Relaxed point defects in Hf7ZrO16 (P-1)

Each is one defect in a periodic cell, named by the atoms that it adds and removes. Nearby atoms may have rearranged, and its site needn't be the most stable one. Unless it was free, the lattice is the bulk crystal's, which may come from another functional.

Nb in place of one Zr atom (Hf28NbO64Zr3, charge -1, atomic moments summing to 1.8 μB), loosely relaxed in r2SCAN:
96
Lattice="5.1109 -3.9382 -7.9499 -6.3198 -8.2262 0.003 -5.5709 4.271 -7.9427" pbc="T T T"
O -4.394 -5.324 -15.036
O -1.251 -1.22 -15.01
O -7.104 -6.078 -14.015
O -3.887 -1.951 -14.046
Hf -3.653 -4.03 -13.636
Hf -0.498 0.077 -13.637
O -2.513 -5.733 -13.027
O 0.636 -1.618 -13.015
Hf -6.595 -5.033 -12.197
Hf -3.474 -0.905 -12.196
O -5.654 -7.066 -12.031
O -2.508 -2.957 -12.042
O -4.501 -4.78 -11.785
O -1.361 -0.66 -11.805
Hf -0.426 -2.704 -11.652
Hf -3.559 -6.804 -11.642
O 1.514 -3.37 -11.051
O -1.629 -7.467 -11.045
O -6.984 -3.393 -11.024
O -3.797 0.753 -11.015
O -7.663 -6.115 -10.81
O -4.483 -1.997 -10.801
Hf -6.535 -7.802 -10.201
Hf -3.363 -3.695 -10.199
O -1.173 -4.072 -10.069
O -4.316 -8.176 -10.042
O -9.66 -4.092 -10.034
O -6.496 0.042 -10.03
O -3.067 -5.779 -9.817
O 0.073 -1.667 -9.827
Hf -0.854 -6.163 -9.654
Zr -6.207 -2.063 -9.67
Zr 2.298 -2.062 -9.67
Hf -3.039 2.053 -9.658
O 0.276 -7.876 -9.073
O -5.054 -3.781 -9.039
O 3.438 -3.772 -9.048
O -1.899 0.349 -9.037
O -5.761 -6.508 -8.821
O -2.595 -2.389 -8.828
Hf -3.815 -7.168 -8.208
O 0.315 -5.069 -8.192
Hf -9.17 -3.054 -8.217
Hf -0.659 -3.058 -8.217
Hf -6.005 1.063 -8.207
O -8.205 -5.091 -8.064
O -2.873 -9.205 -8.04
O -5.047 -0.979 -8.037
O -1.743 -6.951 -7.874
O -7.072 -2.812 -7.816
O 1.426 -2.795 -7.809
O -3.909 1.301 -7.842
Hf -0.773 -8.927 -7.666
Hf -6.113 -4.845 -7.671
Hf 2.352 -4.843 -7.669
Hf -2.958 -0.738 -7.675
O -4.179 -5.503 -7.065
O -1.015 -1.384 -7.065
O -1.714 -4.1 -6.854
O -4.875 -8.239 -6.837
O -10.224 -4.12 -6.836
O -7.058 -0.026 -6.843
Nb -0.568 -5.839 -6.278
Hf -3.736 -9.945 -6.223
Zr -9.078 -5.838 -6.216
Hf -5.922 -1.724 -6.227
O -6.851 -6.227 -6.063
O -3.706 -2.119 -6.069
O -0.273 -8.005 -5.817
O -5.623 -3.813 -5.845
O 2.874 -3.801 -5.848
O -2.464 0.283 -5.847
Hf -3.389 -4.215 -5.687
Hf -0.247 -0.094 -5.684
O -2.306 -5.905 -5.056
O 0.891 -1.765 -5.063
O -2.969 -8.653 -4.852
O -5.155 -0.421 -4.862
O -8.303 -4.525 -4.842
O 0.229 -4.485 -4.815
Hf -6.361 -5.186 -4.24
Hf -3.214 -1.093 -4.247
O -5.424 -7.232 -4.079
O -2.262 -3.117 -4.087
O -4.289 -4.933 -3.859
O -1.128 -0.821 -3.858
Hf -3.332 -6.981 -3.715
Hf -0.164 -2.873 -3.705
O -7.421 -6.275 -2.876
O -4.278 -2.172 -2.894
Hf -3.139 -3.852 -2.258
Hf -6.294 -7.975 -2.246
O -2.858 -5.944 -1.878
O 0.323 -1.826 -1.865
O -5.532 -6.669 -0.877
O -2.368 -2.557 -0.886

Nb in place of one Zr atom (Hf56NbO128Zr7, charge +1), relaxed in r2SCAN:
192
Lattice="10.6818 -8.2092 -0.0072 11.4307 4.288 -7.9529 1.2089 12.1643 7.9469" pbc="T T T"
O 18.447 0.004 -6.854
O 13.098 4.129 -6.849
Hf 19.58 -1.695 -6.242
Zr 14.243 2.404 -6.232
O 16.469 2.018 -6.078
O 11.121 6.142 -6.072
O 19.886 -3.778 -5.859
O 14.538 0.3 -5.859
Hf 16.749 -0.076 -5.704
Hf 11.404 4.042 -5.694
O 17.887 -1.764 -5.085
O 12.527 2.342 -5.076
O 17.202 -4.497 -4.854
O 11.85 -0.409 -4.862
O 20.353 -0.392 -4.871
O 15.024 3.717 -4.855
Hf 13.79 -1.071 -4.258
Hf 16.959 3.055 -4.256
Hf 8.457 3.049 -4.245
Hf 11.597 7.142 -4.237
O 14.731 -3.099 -4.092
O 9.401 0.995 -4.084
O 17.903 1.009 -4.101
O 12.553 5.117 -4.09
O 15.883 -0.809 -3.869
O 10.536 3.3 -3.862
O 19.074 3.285 -3.902
O 13.691 7.416 -3.883
Hf 16.829 -2.839 -3.71
Hf 11.479 1.249 -3.713
Hf 19.981 1.245 -3.708
Hf 14.646 5.373 -3.71
O 13.417 0.591 -3.112
O 8.083 4.709 -3.092
O 16.591 4.714 -3.104
O 11.233 8.809 -3.105
O 12.735 -2.131 -2.863
O 7.408 1.962 -2.874
O 15.909 1.968 -2.892
O 10.55 6.075 -2.873
O 19.055 6.072 -2.892
O 13.726 10.193 -2.89
Hf 13.863 -3.835 -2.265
Hf 8.528 0.259 -2.257
Hf 17.037 0.272 -2.272
Hf 11.685 4.378 -2.261
Hf 20.187 4.39 -2.262
Hf 14.849 8.488 -2.264
O 10.753 -0.131 -2.089
O 5.394 4.004 -2.095
O 13.897 4.006 -2.107
O 8.566 8.097 -2.117
O 17.057 8.099 -2.115
O 11.718 12.229 -2.11
O 14.144 -5.924 -1.881
O 8.823 -1.821 -1.876
O 17.326 -1.808 -1.88
O 11.963 2.288 -1.879
O 20.471 2.301 -1.893
O 15.14 6.405 -1.891
Hf 11.025 -2.222 -1.731
Zr 5.686 1.894 -1.729
Zr 14.195 1.904 -1.739
Hf 8.849 6.003 -1.719
Hf 17.354 6.012 -1.73
Zr 12.012 10.123 -1.725
O 12.159 -3.909 -1.114
O 6.832 0.177 -1.102
O 15.345 0.187 -1.111
O 9.987 4.301 -1.109
O 18.49 4.308 -1.121
O 13.158 8.402 -1.113
O 11.474 -6.64 -0.888
O 6.129 -2.549 -0.873
O 14.626 -2.545 -0.875
O 9.293 1.546 -0.87
O 17.8 1.572 -0.897
O 12.451 5.674 -0.883
O 20.955 5.688 -0.891
O 15.615 9.789 -0.895
Hf 8.068 -3.199 -0.268
Hf 2.726 0.905 -0.267
Hf 11.239 0.92 -0.281
Hf 5.894 5.013 -0.269
Hf 14.392 5.022 -0.273
Hf 9.053 9.128 -0.272
Hf 17.552 9.132 -0.281
Hf 12.209 13.24 -0.265
O 9.027 -5.22 -0.106
O 12.167 -1.159 -0.057
O 3.678 -1.133 -0.133
O 6.839 2.98 -0.097
O 15.341 2.984 -0.105
O 10 7.092 -0.133
O 18.506 7.1 -0.141
O 13.161 11.206 -0.105
O 10.17 -2.925 0.125
O 4.815 1.149 0.13
O 13.322 1.134 0.107
O 7.981 5.256 0.096
O 16.484 5.263 0.082
O 11.142 9.371 0.121
O 19.645 9.385 0.116
O 14.299 13.486 0.085
Hf 11.107 -4.981 0.255
Hf 5.766 -0.887 0.268
Hf 14.295 -0.876 0.258
Hf 8.931 3.223 0.259
Hf 17.434 3.231 0.254
Hf 12.094 7.338 0.262
Hf 20.594 7.349 0.261
Hf 15.251 11.448 0.258
O 7.714 -1.543 0.887
O 2.347 2.575 0.897
O 10.869 2.559 0.875
O 5.522 6.67 0.892
O 14.029 6.678 0.876
O 8.692 10.787 0.873
O 17.194 10.796 0.862
O 11.85 14.901 0.879
O 10.199 -0.211 1.104
O 4.835 3.936 1.106
O 13.331 3.932 1.093
O 7.985 8.058 1.095
O 16.489 8.068 1.092
O 11.154 12.158 1.099
Nb 11.334 -1.855 1.734
Hf 5.97 2.231 1.715
Hf 14.473 2.242 1.711
Zr 9.136 6.343 1.721
Zr 17.637 6.353 1.715
Hf 12.29 10.458 1.713
O 8.187 1.83 1.866
O 2.816 5.959 1.888
O 11.356 5.954 1.87
O 5.996 10.055 1.872
O 14.501 10.065 1.867
O 9.18 14.175 1.878
O 11.591 -3.885 2.085
O 6.268 0.146 2.099
O 14.76 0.148 2.096
O 9.431 4.231 2.09
O 17.928 4.245 2.086
O 12.587 8.369 2.093
Hf 8.469 -0.235 2.246
Hf 11.642 3.867 2.248
Hf 14.795 7.983 2.247
Hf 3.151 3.855 2.256
Hf 6.3 7.979 2.256
Hf 9.459 12.082 2.254
O 9.675 -1.961 2.829
O 4.272 2.165 2.871
O 12.76 2.151 2.851
O 7.42 6.279 2.878
O 15.919 6.285 2.87
O 10.592 10.39 2.868
O 12.044 -0.601 3.054
O 6.746 3.527 3.082
O 15.233 3.535 3.084
O 9.909 7.66 3.095
Hf 8.677 2.868 3.694
Hf 3.371 6.983 3.712
Hf 11.847 6.995 3.693
Hf 6.495 11.086 3.695
O 9.632 0.827 3.842
O 4.29 4.942 3.848
O 12.788 4.941 3.848
O 7.439 9.054 3.856
O 10.771 3.125 4.085
O 5.425 7.236 4.09
O 13.923 7.248 4.083
O 8.587 11.346 4.087
Hf 6.373 5.184 4.241
Hf 14.867 5.2 4.236
Hf 9.532 9.317 4.243
Hf 11.703 1.124 4.255
O 8.307 4.523 4.84
O 2.953 8.641 4.834
O 6.119 12.743 4.844
O 11.471 8.653 4.852
O 10.795 5.907 5.061
O 5.436 10.01 5.071
Hf 11.92 4.219 5.689
Hf 6.573 8.321 5.694
O 8.782 7.95 5.846
O 3.44 12.036 5.855
O 12.211 2.128 6.059
O 6.857 6.227 6.062
Zr 9.078 5.845 6.215
Hf 3.739 9.941 6.222
O 10.228 4.129 6.843
O 4.869 8.242 6.833

Nb in place of one Zr atom (Hf56NbO128Zr7, atomic moments summing to 0.9 μB), relaxed in r2SCAN:
192
Lattice="10.6818 -8.2092 -0.0072 11.4307 4.288 -7.9529 1.2089 12.1643 7.9469" pbc="T T T"
O 18.447 0.004 -6.853
O 13.097 4.127 -6.853
Hf 19.583 -1.696 -6.24
Zr 14.246 2.406 -6.232
O 16.469 2.018 -6.08
O 11.114 6.125 -6.078
O 19.88 -3.784 -5.859
O 14.539 0.299 -5.86
Hf 16.752 -0.074 -5.702
Hf 11.404 4.042 -5.697
O 17.881 -1.769 -5.088
O 12.53 2.342 -5.076
O 17.202 -4.498 -4.857
O 11.852 -0.405 -4.87
O 20.343 -0.416 -4.856
O 15.021 3.721 -4.855
Hf 13.788 -1.072 -4.258
Hf 16.958 3.057 -4.255
Hf 11.607 7.149 -4.252
Hf 8.457 3.049 -4.248
O 14.735 -3.102 -4.098
O 9.397 0.999 -4.096
O 17.898 1.008 -4.099
O 12.554 5.117 -4.094
O 15.881 -0.809 -3.869
O 10.536 3.3 -3.864
O 19.045 3.305 -3.878
O 13.703 7.409 -3.865
Hf 16.827 -2.84 -3.709
Hf 11.477 1.25 -3.715
Hf 19.984 1.254 -3.721
Hf 14.647 5.379 -3.707
O 13.414 0.587 -3.111
O 8.083 4.706 -3.093
O 16.586 4.714 -3.1
O 11.23 8.801 -3.098
O 12.731 -2.143 -2.885
O 7.405 1.96 -2.882
O 15.906 1.967 -2.89
O 10.551 6.07 -2.871
O 19.053 6.078 -2.886
O 13.728 10.186 -2.881
Hf 13.862 -3.834 -2.265
Hf 8.528 0.261 -2.263
Hf 17.032 0.268 -2.267
Hf 11.683 4.381 -2.261
Hf 20.186 4.388 -2.268
Hf 14.85 8.487 -2.264
O 10.737 -0.123 -2.113
O 5.394 4 -2.099
O 13.896 4.008 -2.106
O 8.554 8.09 -2.103
O 17.057 8.1 -2.113
O 11.716 12.228 -2.104
O 14.145 -5.926 -1.888
O 8.821 -1.82 -1.883
O 17.322 -1.813 -1.884
O 11.965 2.288 -1.885
O 20.466 2.3 -1.889
O 15.143 6.404 -1.882
Hf 11.032 -2.213 -1.723
Zr 5.686 1.894 -1.728
Zr 14.192 1.901 -1.735
Hf 8.852 6.002 -1.721
Hf 17.354 6.012 -1.73
Zr 12.009 10.12 -1.731
O 12.165 -3.911 -1.121
O 6.834 0.178 -1.106
O 15.338 0.185 -1.109
O 9.989 4.3 -1.104
O 18.491 4.313 -1.115
O 13.158 8.402 -1.106
O 11.473 -6.64 -0.888
O 6.128 -2.548 -0.882
O 14.63 -2.541 -0.884
O 9.294 1.555 -0.883
O 17.796 1.573 -0.897
O 12.452 5.675 -0.882
O 20.953 5.686 -0.891
O 15.617 9.791 -0.895
Hf 8.07 -3.201 -0.27
Hf 2.723 0.909 -0.27
Hf 11.24 0.91 -0.287
Hf 5.888 5.012 -0.267
Hf 14.391 5.02 -0.273
Hf 9.05 9.124 -0.276
Hf 17.552 9.134 -0.281
Hf 12.21 13.241 -0.272
O 12.177 -1.123 -0.151
O 9.026 -5.229 -0.102
O 3.679 -1.132 -0.132
O 6.841 2.978 -0.098
O 15.343 2.987 -0.105
O 10.002 7.09 -0.132
O 18.503 7.1 -0.14
O 13.162 11.207 -0.104
O 10.158 -2.949 0.094
O 4.817 1.148 0.126
O 13.323 1.151 0.117
O 7.98 5.254 0.094
O 16.483 5.264 0.086
O 11.141 9.37 0.121
O 19.642 9.38 0.115
O 14.3 13.485 0.088
Hf 11.116 -4.964 0.27
Hf 5.769 -0.887 0.265
Hf 14.27 -0.881 0.263
Hf 8.932 3.218 0.263
Hf 17.434 3.231 0.254
Hf 12.093 7.336 0.264
Hf 20.594 7.347 0.257
Hf 15.253 11.449 0.256
O 7.707 -1.54 0.875
O 2.365 2.576 0.88
O 10.87 2.555 0.878
O 5.523 6.669 0.886
O 14.029 6.677 0.879
O 8.691 10.785 0.872
O 17.193 10.795 0.865
O 11.849 14.899 0.879
O 10.181 -0.198 1.078
O 4.832 3.933 1.103
O 13.333 3.935 1.094
O 7.984 8.057 1.095
O 16.487 8.066 1.089
O 11.153 12.157 1.094
Nb 11.321 -1.85 1.705
Hf 5.968 2.231 1.716
Hf 14.472 2.239 1.71
Zr 9.135 6.34 1.719
Zr 17.636 6.351 1.714
Hf 12.29 10.458 1.71
O 8.186 1.829 1.868
O 2.845 5.955 1.877
O 11.358 5.952 1.872
O 6 10.057 1.871
O 14.501 10.065 1.865
O 9.177 14.173 1.872
O 11.591 -3.959 2.122
O 6.266 0.143 2.097
O 14.768 0.153 2.091
O 9.43 4.232 2.092
O 17.929 4.244 2.086
O 12.587 8.37 2.093
Hf 14.794 7.983 2.247
Hf 9.46 12.082 2.249
Hf 8.477 -0.255 2.253
Hf 3.134 3.864 2.256
Hf 11.641 3.86 2.25
Hf 6.293 7.975 2.252
O 9.595 -1.971 2.847
O 4.27 2.165 2.869
O 12.772 2.162 2.862
O 7.419 6.276 2.874
O 15.92 6.285 2.87
O 10.593 10.391 2.866
O 12.096 -0.578 3.088
O 6.744 3.528 3.083
O 15.238 3.537 3.08
O 9.909 7.658 3.093
Hf 8.679 2.862 3.691
Hf 3.35 6.983 3.705
Hf 11.846 6.996 3.696
Hf 6.495 11.085 3.695
O 9.63 0.829 3.847
O 4.287 4.939 3.851
O 12.787 4.943 3.851
O 7.441 9.055 3.855
O 10.77 3.123 4.083
O 5.426 7.237 4.086
O 13.925 7.245 4.079
O 8.588 11.347 4.082
Hf 11.715 1.098 4.241
Hf 6.369 5.186 4.238
Hf 14.866 5.196 4.234
Hf 9.535 9.316 4.241
O 8.305 4.522 4.839
O 11.47 8.653 4.849
O 6.12 12.742 4.843
O 2.967 8.641 4.853
O 10.793 5.904 5.06
O 5.436 10.011 5.069
Hf 11.922 4.214 5.689
Hf 6.571 8.32 5.687
O 8.783 7.948 5.844
O 3.441 12.035 5.85
O 12.212 2.126 6.062
O 6.855 6.227 6.062
Zr 9.078 5.842 6.216
Hf 3.739 9.944 6.225
O 10.228 4.127 6.842
O 4.875 8.245 6.839

Nb in place of one Zr atom (Hf28NbO64Zr3, charge +1), loosely relaxed in HSE06:
96
Lattice="5.1109 -3.9382 -7.9499 -6.3198 -8.2262 0.003 -5.5709 4.271 -7.9427" pbc="T T T"
O -4.435 -5.311 -15.002
O -1.257 -1.216 -15.011
O -7.095 -6.039 -14.004
O -3.974 -1.933 -13.995
Hf -3.631 -4.044 -13.632
Hf -0.478 0.086 -13.635
O -2.519 -5.734 -13.032
O 0.63 -1.619 -13.029
Hf -6.619 -5.036 -12.175
Hf -3.413 -0.914 -12.176
O -5.666 -7.067 -12.022
O -2.494 -2.955 -12.028
O -4.523 -4.77 -11.826
O -1.355 -0.662 -11.808
Hf -3.567 -6.813 -11.651
Hf -0.402 -2.712 -11.655
O -1.621 -7.463 -11.054
O -6.978 -3.361 -11.055
O 1.531 -3.359 -11.063
O -3.827 0.753 -11.071
O -7.656 -6.104 -10.802
O -4.475 -1.984 -10.809
Hf -6.528 -7.803 -10.195
Hf -3.368 -3.697 -10.198
O -4.32 -8.176 -10.038
O -9.652 -4.076 -10.042
O -1.14 -4.09 -10.026
O -6.495 0.048 -10.04
O -3.068 -5.784 -9.833
O 0.077 -1.674 -9.828
Hf -0.865 -6.185 -9.677
Zr -6.197 -2.065 -9.664
Zr 2.306 -2.054 -9.682
Hf -3.042 2.043 -9.667
O 0.262 -7.876 -9.075
O -5.069 -3.785 -9.063
O 3.444 -3.769 -9.062
O -1.924 0.335 -9.074
O -5.763 -6.518 -8.805
O -2.6 -2.426 -8.8
Hf -3.826 -7.156 -8.209
Hf -9.168 -3.049 -8.205
Hf -0.654 -3.037 -8.224
Hf -6.001 1.054 -8.204
O -8.219 -5.09 -8.067
O -2.87 -9.178 -8.041
O 0.273 -5.118 -7.986
O -5.056 -0.977 -8.033
O -3.91 1.299 -7.857
O -1.714 -6.883 -7.826
O -7.072 -2.81 -7.821
O 1.435 -2.822 -7.842
Hf -0.783 -8.939 -7.688
Hf -6.123 -4.847 -7.676
Hf 2.409 -4.831 -7.681
Hf -2.961 -0.737 -7.683
O -4.175 -5.493 -7.067
O -1.022 -1.391 -7.082
O -4.871 -8.245 -6.832
O -1.678 -4.172 -6.824
O -10.217 -4.117 -6.827
O -7.051 -0.017 -6.822
Hf -3.742 -9.936 -6.229
Zr -9.082 -5.838 -6.22
Nb -0.559 -5.806 -6.205
Hf -5.924 -1.727 -6.223
O -6.859 -6.228 -6.064
O -3.707 -2.129 -6.067
O -0.302 -7.834 -5.868
O 2.878 -3.806 -5.851
O -2.461 0.274 -5.86
O -5.62 -3.817 -5.85
Hf -3.42 -4.195 -5.698
Hf -0.251 -0.096 -5.695
O -2.215 -5.923 -5.131
O 0.863 -1.812 -5.103
O 0.148 -4.573 -4.882
O -2.977 -8.647 -4.845
O -8.301 -4.539 -4.834
O -5.148 -0.441 -4.844
Hf -6.367 -5.193 -4.25
Hf -3.218 -1.088 -4.247
O -5.424 -7.239 -4.084
O -2.266 -3.128 -4.089
O -4.242 -4.966 -3.899
O -1.116 -0.837 -3.863
Hf -3.337 -6.998 -3.696
Hf -0.186 -2.836 -3.69
O -7.406 -6.272 -2.867
O -4.256 -2.156 -2.849
Hf -6.288 -7.96 -2.252
Hf -3.136 -3.851 -2.25
O -2.849 -5.943 -1.882
O 0.326 -1.83 -1.89
O -5.527 -6.667 -0.871
O -2.373 -2.57 -0.858

Nb in place of one Zr atom (Hf28NbO64Zr3, atomic moments summing to 0.9 μB), loosely relaxed in HSE06:
96
Lattice="5.1109 -3.9382 -7.9499 -6.3198 -8.2262 0.003 -5.5709 4.271 -7.9427" pbc="T T T"
O -4.414 -5.308 -15.023
O -1.253 -1.214 -15.019
O -7.098 -6.055 -14.006
O -3.942 -1.938 -14.011
Hf -3.645 -4.032 -13.634
Hf -0.484 0.082 -13.639
O -2.52 -5.735 -13.037
O 0.632 -1.622 -13.033
Hf -6.607 -5.029 -12.19
Hf -3.435 -0.912 -12.187
O -5.661 -7.064 -12.023
O -2.498 -2.952 -12.031
O -4.507 -4.777 -11.81
O -1.351 -0.66 -11.812
Hf -0.407 -2.709 -11.656
Hf -3.56 -6.806 -11.646
O -1.623 -7.458 -11.052
O 1.529 -3.358 -11.064
O -3.809 0.756 -11.051
O -6.98 -3.369 -11.046
O -7.652 -6.106 -10.796
O -4.475 -1.989 -10.801
Hf -6.53 -7.799 -10.198
Hf -3.365 -3.694 -10.2
O -4.317 -8.176 -10.034
O -9.662 -4.085 -10.027
O -1.155 -4.078 -10.049
O -6.496 0.043 -10.034
O -3.065 -5.781 -9.828
O 0.079 -1.671 -9.833
Hf -0.855 -6.171 -9.662
Zr -6.2 -2.066 -9.669
Zr 2.305 -2.059 -9.677
Hf -3.039 2.046 -9.663
O 0.266 -7.875 -9.076
O -5.068 -3.784 -9.06
O 3.438 -3.773 -9.063
O -1.915 0.338 -9.062
O -5.762 -6.519 -8.806
O -2.598 -2.412 -8.81
Hf -3.819 -7.159 -8.206
Hf -9.172 -3.048 -8.212
Hf -0.655 -3.047 -8.228
Hf -6.005 1.057 -8.206
O -8.215 -5.09 -8.06
O 0.283 -5.08 -8.077
O -2.87 -9.186 -8.036
O -5.054 -0.977 -8.033
O -1.724 -6.909 -7.851
O -3.908 1.299 -7.852
O -7.07 -2.81 -7.825
O 1.435 -2.807 -7.834
Hf -0.775 -8.924 -7.672
Hf -6.118 -4.845 -7.675
Hf 2.383 -4.837 -7.679
Hf -2.958 -0.74 -7.679
O -4.183 -5.49 -7.077
O -1.02 -1.389 -7.078
O -4.868 -8.239 -6.826
O -1.696 -4.15 -6.848
O -10.213 -4.116 -6.825
O -7.05 -0.018 -6.825
Hf -3.737 -9.939 -6.226
Zr -9.08 -5.836 -6.218
Nb -0.573 -5.8 -6.229
Hf -5.925 -1.724 -6.224
O -6.859 -6.227 -6.059
O -3.707 -2.126 -6.065
O -5.624 -3.817 -5.85
O 2.882 -3.803 -5.857
O -2.46 0.278 -5.858
O -0.299 -7.916 -5.83
Hf -3.409 -4.215 -5.691
Hf -0.249 -0.098 -5.69
O -2.301 -5.935 -5.107
O 0.869 -1.801 -5.096
O -2.983 -8.669 -4.83
O -8.305 -4.538 -4.83
O 0.202 -4.545 -4.846
O -5.149 -0.436 -4.848
Hf -6.368 -5.187 -4.241
Hf -3.215 -1.093 -4.248
O -5.427 -7.236 -4.078
O -2.264 -3.127 -4.086
O -4.272 -4.945 -3.876
O -1.118 -0.835 -3.866
Hf -3.334 -6.989 -3.711
Hf -0.171 -2.86 -3.702
O -7.409 -6.272 -2.863
O -4.258 -2.159 -2.861
Hf -3.138 -3.852 -2.254
Hf -6.289 -7.966 -2.246
O -2.852 -5.945 -1.885
O 0.325 -1.834 -1.886
O -5.531 -6.669 -0.864
O -2.371 -2.569 -0.865

Nb in place of one Zr atom (Hf28NbO64Zr3, charge -1, atomic moments summing to 1.8 μB), loosely relaxed in HSE06:
96
Lattice="5.1109 -3.9382 -7.9499 -6.3198 -8.2262 0.003 -5.5709 4.271 -7.9427" pbc="T T T"
O -4.389 -5.318 -15.049
O -1.251 -1.21 -15.026
O -7.107 -6.073 -14.009
O -3.904 -1.948 -14.043
Hf -3.653 -4.031 -13.637
Hf -0.5 0.074 -13.639
O -2.523 -5.737 -13.039
O 0.63 -1.622 -13.031
Hf -6.594 -5.031 -12.196
Hf -3.479 -0.911 -12.197
O -5.657 -7.064 -12.026
O -2.508 -2.956 -12.037
O -4.496 -4.781 -11.792
O -1.356 -0.66 -11.813
Hf -0.422 -2.703 -11.652
Hf -3.556 -6.803 -11.639
O -1.628 -7.458 -11.055
O 1.52 -3.358 -11.061
O -6.978 -3.378 -11.04
O -3.794 0.76 -11.03
O -7.653 -6.109 -10.799
O -4.48 -1.995 -10.789
Hf -6.531 -7.797 -10.2
Hf -3.359 -3.691 -10.203
O -1.173 -4.07 -10.059
O -4.316 -8.18 -10.036
O -9.66 -4.093 -10.025
O -6.498 0.038 -10.024
O -3.063 -5.78 -9.82
O 0.079 -1.668 -9.835
Hf -0.851 -6.169 -9.654
Zr -6.203 -2.068 -9.67
Zr 2.299 -2.066 -9.667
Hf -3.037 2.046 -9.659
O 0.272 -7.879 -9.08
O -5.06 -3.782 -9.053
O 3.429 -3.775 -9.062
O -1.904 0.346 -9.052
O -5.762 -6.514 -8.81
O -2.594 -2.397 -8.815
Hf -3.821 -7.171 -8.213
O 0.305 -5.066 -8.177
Hf -9.166 -3.053 -8.214
Hf -0.657 -3.057 -8.216
Hf -6.009 1.06 -8.209
O -8.211 -5.091 -8.055
O -2.874 -9.207 -8.032
O -5.048 -0.978 -8.032
O -1.742 -6.956 -7.879
O -7.064 -2.812 -7.827
O 1.431 -2.794 -7.816
O -3.908 1.3 -7.847
Hf -0.765 -8.928 -7.67
Hf -6.113 -4.845 -7.673
Hf 2.349 -4.843 -7.671
Hf -2.951 -0.733 -7.675
O -4.178 -5.494 -7.08
O -1.013 -1.376 -7.077
O -4.864 -8.235 -6.822
O -10.215 -4.119 -6.824
O -1.71 -4.091 -6.838
O -7.049 -0.022 -6.83
Nb -0.578 -5.837 -6.279
Hf -3.738 -9.945 -6.222
Zr -9.08 -5.833 -6.216
Hf -5.924 -1.721 -6.224
O -6.856 -6.223 -6.054
O -3.709 -2.112 -6.062
O -5.625 -3.816 -5.854
O 2.873 -3.806 -5.856
O -2.463 0.287 -5.852
O -0.271 -8.004 -5.826
Hf -3.396 -4.215 -5.686
Hf -0.249 -0.094 -5.688
O -2.32 -5.905 -5.072
O 0.88 -1.771 -5.076
O -2.968 -8.659 -4.841
O -8.308 -4.537 -4.829
O 0.224 -4.5 -4.805
O -5.156 -0.429 -4.848
Hf -6.365 -5.185 -4.235
Hf -3.217 -1.09 -4.246
O -5.427 -7.231 -4.073
O -2.267 -3.116 -4.078
O -4.291 -4.932 -3.861
O -1.123 -0.823 -3.866
Hf -3.331 -6.977 -3.714
Hf -0.162 -2.881 -3.708
O -7.415 -6.272 -2.858
O -4.267 -2.166 -2.878
Hf -3.139 -3.853 -2.256
Hf -6.294 -7.973 -2.245
O -2.85 -5.948 -1.887
O 0.325 -1.831 -1.874
O -5.531 -6.682 -0.863
O -2.37 -2.565 -0.874
